Relaxed structures from a DFT study of CH3C(C)C(CH2)CH2 adsorbed on Ru(10-15)

They can include metastable forms and reference structures, such as a clean host or a free molecule. Learned potentials proposed many of the starting structures, and made any amorphous part.

A slab (C6H7Ru80), relaxed in rev-vdW-DF2 with the first 40 atoms held:
93
Lattice="12.5651 0 0 -1.1695 10.7792 0 0 0 22.5" pbc="T T F"
Ru 6.883 0.747 6
Ru 6.591 3.442 6
Ru 6.299 6.136 6
Ru 6.006 8.831 6
Ru 0.308 0.034 6.134
Ru 0.016 2.728 6.134
Ru -0.276 5.423 6.134
Ru -0.569 8.118 6.134
Ru 4.544 1.856 6.804
Ru 4.252 4.551 6.804
Ru 3.96 7.246 6.804
Ru 3.667 9.941 6.804
Ru 10.535 1.143 6.937
Ru 10.242 3.838 6.937
Ru 9.95 6.533 6.937
Ru 9.657 9.227 6.937
Ru 2.498 0.271 7.607
Ru 2.205 2.966 7.607
Ru 1.913 5.661 7.607
Ru 1.621 8.355 7.607
Ru 8.196 2.252 7.741
Ru 7.903 4.947 7.741
Ru 7.611 7.642 7.741
Ru 7.318 10.337 7.741
Ru 0.159 1.381 8.411
Ru -0.134 4.075 8.411
Ru -0.426 6.77 8.411
Ru -0.718 9.465 8.411
Ru 6.149 0.667 8.544
Ru 5.857 3.362 8.544
Ru 5.564 6.057 8.544
Ru 5.272 8.752 8.544
Ru 10.385 2.49 9.214
Ru 10.092 5.185 9.214
Ru 9.8 7.88 9.214
Ru 9.508 10.574 9.214
Ru 3.81 1.777 9.348
Ru 3.518 4.471 9.348
Ru 3.225 7.166 9.348
Ru 2.933 9.861 9.348
Ru 8.355 0.897 10.021
Ru 8.058 3.597 10.01
Ru 7.767 6.294 10.022
Ru 7.45 8.995 9.995
Ru 1.768 0.189 10.116
Ru 1.477 2.889 10.108
Ru 1.184 5.583 10.119
Ru 0.886 8.275 10.113
Ru 5.996 2.023 10.795
Ru 5.706 4.702 10.797
Ru 5.42 7.412 10.796
Ru 5.126 10.101 10.793
Ru 11.676 3.993 10.934
Ru 11.386 6.697 10.946
Ru 11.117 9.385 10.942
Ru 11.965 1.296 10.951
Ru 3.926 0.434 11.642
Ru 3.643 3.128 11.634
Ru 3.346 5.809 11.64
Ru 3.049 8.51 11.636
Ru 9.63 2.397 11.744
Ru 9.341 5.092 11.736
Ru 9.073 7.755 11.729
Ru 8.782 10.51 11.808
Ru 1.595 1.54 12.322
Ru 1.282 4.238 12.32
Ru 1.015 6.917 12.331
Ru 0.742 9.63 12.326
Ru 7.52 0.853 12.477
Ru 7.261 3.512 12.474
Ru 6.947 6.175 12.472
Ru 6.615 8.898 12.582
Ru 12.299 0.022 13.114
Ru 11.89 2.686 13.092
Ru 11.614 5.325 13.089
Ru 5.308 1.942 13.233
Ru 5.018 4.628 13.236
Ru 4.711 7.32 13.231
Ru 11.336 8.046 13.167
C 8.494 9.068 13.248
Ru 4.426 10.028 13.231
C 9.262 8.453 14.306
H 8.005 6.681 14.534
C 10.399 9.176 14.911
C 10.364 10.63 15.047
H 10.532 0.29 15.116
C 8.647 7.349 15.139
C 11.525 8.364 15.304
H 9.402 6.721 15.63
H 11.344 7.379 15.744
H -0.162 8.875 15.704
H 12.248 0.263 15.771
H 8.007 7.8 15.919

A slab (C6H7Ru80), relaxed in rev-vdW-DF2 with the first 40 atoms held:
93
Lattice="12.5651 0 0 -1.1695 10.7792 0 0 0 22.5" pbc="T T F"
Ru 6.883 0.747 6
Ru 6.591 3.442 6
Ru 6.299 6.136 6
Ru 6.006 8.831 6
Ru 0.308 0.034 6.134
Ru 0.016 2.728 6.134
Ru -0.276 5.423 6.134
Ru -0.569 8.118 6.134
Ru 4.544 1.856 6.804
Ru 4.252 4.551 6.804
Ru 3.96 7.246 6.804
Ru 3.667 9.941 6.804
Ru 10.535 1.143 6.937
Ru 10.242 3.838 6.937
Ru 9.95 6.533 6.937
Ru 9.657 9.227 6.937
Ru 2.498 0.271 7.607
Ru 2.205 2.966 7.607
Ru 1.913 5.661 7.607
Ru 1.621 8.355 7.607
Ru 8.196 2.252 7.741
Ru 7.903 4.947 7.741
Ru 7.611 7.642 7.741
Ru 7.318 10.337 7.741
Ru 0.159 1.381 8.411
Ru -0.134 4.075 8.411
Ru -0.426 6.77 8.411
Ru -0.718 9.465 8.411
Ru 6.149 0.667 8.544
Ru 5.857 3.362 8.544
Ru 5.564 6.057 8.544
Ru 5.272 8.752 8.544
Ru 10.385 2.49 9.214
Ru 10.092 5.185 9.214
Ru 9.8 7.88 9.214
Ru 9.508 10.574 9.214
Ru 3.81 1.777 9.348
Ru 3.518 4.471 9.348
Ru 3.225 7.166 9.348
Ru 2.933 9.861 9.348
Ru 8.345 0.906 10.01
Ru 8.055 3.602 10.006
Ru 7.765 6.295 10.008
Ru 7.468 8.992 10.005
Ru 1.749 0.188 10.103
Ru 1.473 2.887 10.121
Ru 1.182 5.581 10.119
Ru 0.894 8.274 10.108
Ru 5.984 2.012 10.797
Ru 5.704 4.712 10.793
Ru 5.413 7.403 10.792
Ru 5.114 10.098 10.807
Ru 11.979 1.304 10.936
Ru 11.675 3.999 10.926
Ru 11.381 6.691 10.932
Ru 11.089 9.384 10.924
Ru 3.638 3.137 11.606
Ru 3.065 8.502 11.64
Ru 3.957 0.427 11.669
Ru 9.339 5.109 11.741
Ru 3.341 5.812 11.656
Ru 9.046 7.798 11.736
Ru 9.611 2.416 11.755
Ru 8.739 10.486 11.754
Ru 1.268 4.241 12.331
Ru 0.996 6.921 12.331
Ru 1.564 1.6 12.4
Ru 0.653 9.535 12.398
Ru 7.593 0.809 12.46
Ru 7.287 3.547 12.462
Ru 6.956 6.2 12.47
Ru 6.664 8.911 12.472
Ru 11.834 2.677 13.079
Ru 11.597 5.351 13.076
Ru 11.287 8.037 13.076
Ru 10.89 10.723 13.08
Ru 4.745 7.326 13.224
C 2.773 0.202 13.341
Ru 5.363 1.976 13.303
Ru 5.016 4.663 13.257
Ru 4.485 9.996 13.284
C 2.687 1.073 14.45
C 4 1.664 14.861
H 3.444 3.751 14.902
C 4.306 3.07 15.009
C 5.094 0.719 15.094
H 3.602 10.432 15.217
H 0.845 0.278 15.263
C 1.708 0.889 15.588
H 5.884 0.989 15.802
H 5.024 3.355 15.788
H 1.332 1.856 15.954
H 2.192 0.368 16.436

A slab (C6H7Ru80), relaxed in rev-vdW-DF2 with the first 40 atoms held:
93
Lattice="12.5651 0 0 -1.1695 10.7792 0 0 0 22.5" pbc="T T F"
Ru 6.883 0.747 6
Ru 6.591 3.442 6
Ru 6.299 6.136 6
Ru 6.006 8.831 6
Ru 0.308 0.034 6.134
Ru 0.016 2.728 6.134
Ru -0.276 5.423 6.134
Ru -0.569 8.118 6.134
Ru 4.544 1.856 6.804
Ru 4.252 4.551 6.804
Ru 3.96 7.246 6.804
Ru 3.667 9.941 6.804
Ru 10.535 1.143 6.937
Ru 10.242 3.838 6.937
Ru 9.95 6.533 6.937
Ru 9.657 9.227 6.937
Ru 2.498 0.271 7.607
Ru 2.205 2.966 7.607
Ru 1.913 5.661 7.607
Ru 1.621 8.355 7.607
Ru 8.196 2.252 7.741
Ru 7.903 4.947 7.741
Ru 7.611 7.642 7.741
Ru 7.318 10.337 7.741
Ru 0.159 1.381 8.411
Ru -0.134 4.075 8.411
Ru -0.426 6.77 8.411
Ru -0.718 9.465 8.411
Ru 6.149 0.667 8.544
Ru 5.857 3.362 8.544
Ru 5.564 6.057 8.544
Ru 5.272 8.752 8.544
Ru 10.385 2.49 9.214
Ru 10.092 5.185 9.214
Ru 9.8 7.88 9.214
Ru 9.508 10.574 9.214
Ru 3.81 1.777 9.348
Ru 3.518 4.471 9.348
Ru 3.225 7.166 9.348
Ru 2.933 9.861 9.348
Ru 8.352 0.905 10.022
Ru 8.035 3.606 9.995
Ru 7.77 6.286 10.021
Ru 7.473 8.987 10.01
Ru 1.769 0.193 10.119
Ru 1.471 2.885 10.113
Ru 1.184 5.578 10.116
Ru 0.892 8.279 10.108
Ru 6.005 2.022 10.796
Ru 5.71 4.711 10.793
Ru 5.411 7.413 10.795
Ru 5.121 10.092 10.797
Ru 11.971 1.307 10.946
Ru 11.702 3.995 10.942
Ru 11.091 9.383 10.934
Ru 11.38 6.686 10.951
Ru 3.931 0.419 11.64
Ru 3.634 3.12 11.636
Ru 3.341 5.824 11.642
Ru 3.058 8.517 11.634
Ru 9.658 2.366 11.73
Ru 9.045 7.787 11.744
Ru 8.756 10.481 11.736
Ru 9.367 5.121 11.808
Ru 1.599 1.527 12.331
Ru 1.327 4.241 12.326
Ru 1.01 6.929 12.322
Ru 0.697 9.628 12.319
Ru 7.531 0.786 12.473
Ru 6.935 6.243 12.477
Ru 6.676 8.902 12.474
Ru 7.2 3.508 12.582
Ru 11.714 5.411 13.115
Ru 11.305 8.075 13.092
Ru 11.03 10.715 13.089
Ru 5.295 1.931 13.231
Ru 11.922 2.656 13.167
C 9.078 3.68 13.248
Ru 5.011 4.639 13.231
Ru 4.723 7.332 13.233
Ru 4.434 10.018 13.236
C 9.846 3.064 14.306
H 8.579 1.3 14.538
C 10.984 3.785 14.911
C 10.952 5.24 15.048
C 9.231 1.961 15.14
H 9.95 5.68 15.119
C 12.11 2.972 15.304
H 9.985 1.325 15.621
H 11.928 1.987 15.744
H 0.423 3.483 15.705
H 11.668 5.65 15.772
H 8.602 2.412 15.928
